Relaxed structures from a DFT study of gaseous SiH(NEt2)2; name: bis(diethylamido)hydridosilicon

They can include metastable forms and fragments. An ion may have rearranged or come apart. Learned potentials proposed many of the starting structures.

The neutral form of SiH(NEt2)2 (8 C, 21 H, 2 N and 1 Si atoms, doublet), relaxed in ωB97X-D3(BJ):
32
pbc="F F F"
Si -0.432 1.185 -0.741
H 0.202 2.551 -0.661
C -3.205 -0.849 0.687
C -2.697 0.591 0.768
N -1.244 0.697 0.697
C -0.521 0.418 1.936
C -0.524 1.591 2.916
H -2.777 -1.472 1.488
H -2.925 -1.299 -0.279
H -4.303 -0.888 0.781
H -3.061 1.066 1.697
H -3.131 1.175 -0.061
H -0.946 -0.481 2.421
H 0.518 0.162 1.676
H -1.549 1.875 3.203
H -0.045 2.471 2.461
H 0.024 1.335 3.838
C 1.917 -1.989 -0.168
C 0.76 -1.313 -0.901
N 0.911 0.134 -1.021
C 2.087 0.61 -1.742
C 2.176 0.137 -3.193
H 2.861 -1.919 -0.73
H 1.7 -3.059 -0.022
H 2.076 -1.532 0.821
H -0.177 -1.498 -0.352
H 0.633 -1.78 -1.896
H 3.002 0.313 -1.198
H 2.067 1.711 -1.718
H 2.291 -0.956 -3.264
H 3.045 0.593 -3.693
H 1.268 0.42 -3.749

The cation of SiH(NEt2)2 (8 C, 21 H, 2 N and 1 Si atoms, charge +1, singlet), relaxed in ωB97X-D3(BJ):
32
pbc="F F F"
Si -0.199 0.741 -0.714
H -0.595 1.803 -1.644
C -3.679 0.385 0.674
C -2.454 1.286 0.647
N -1.176 0.526 0.597
C -0.908 -0.374 1.741
C -0.941 0.343 3.085
H -3.731 -0.216 1.593
H -3.691 -0.298 -0.191
H -4.589 1.002 0.634
H -2.428 1.947 1.526
H -2.492 1.945 -0.235
H -1.638 -1.198 1.719
H 0.081 -0.824 1.593
H -1.948 0.698 3.346
H -0.253 1.202 3.094
H -0.627 -0.356 3.874
C 2.762 -0.901 0.622
C 1.73 -1.271 -0.435
N 1.167 -0.086 -1.12
C 1.956 0.397 -2.287
C 1.733 -0.443 -3.536
H 3.593 -0.325 0.188
H 3.185 -1.811 1.075
H 2.314 -0.295 1.426
H 0.906 -1.857 -0.002
H 2.178 -1.912 -1.209
H 3.015 0.404 -1.987
H 1.689 1.448 -2.483
H 1.994 -1.499 -3.374
H 2.363 -0.067 -4.356
H 0.682 -0.394 -3.862

The anion of SiH(NEt2)2 (8 C, 21 H, 2 N and 1 Si atoms, charge -1, singlet), relaxed in ωB97X-D3(BJ):
32
pbc="F F F"
Si -0.475 1.414 -0.96
H 0.87 2.179 -0.964
C -1.89 -0.635 1.719
C -1.753 0.879 1.496
N -0.522 1.277 0.852
C 0.618 1.372 1.736
C 0.69 2.705 2.496
H -1.073 -1.027 2.349
H -1.846 -1.16 0.752
H -2.847 -0.887 2.214
H -1.879 1.396 2.472
H -2.59 1.213 0.857
H 0.636 0.54 2.476
H 1.54 1.264 1.142
H -0.22 2.87 3.097
H 0.772 3.534 1.775
H 1.56 2.74 3.178
C -0.176 -1.621 -3.588
C -0.651 -1.1 -2.224
N 0.23 -0.132 -1.613
C 1.52 -0.644 -1.206
C 1.489 -1.666 -0.059
H -0.016 -0.777 -4.278
H -0.924 -2.303 -4.032
H 0.774 -2.178 -3.511
H -0.848 -1.98 -1.567
H -1.627 -0.603 -2.358
H 2.133 0.219 -0.897
H 2.06 -1.104 -2.063
H 0.979 -1.24 0.817
H 2.513 -1.96 0.237
H 0.951 -2.585 -0.346
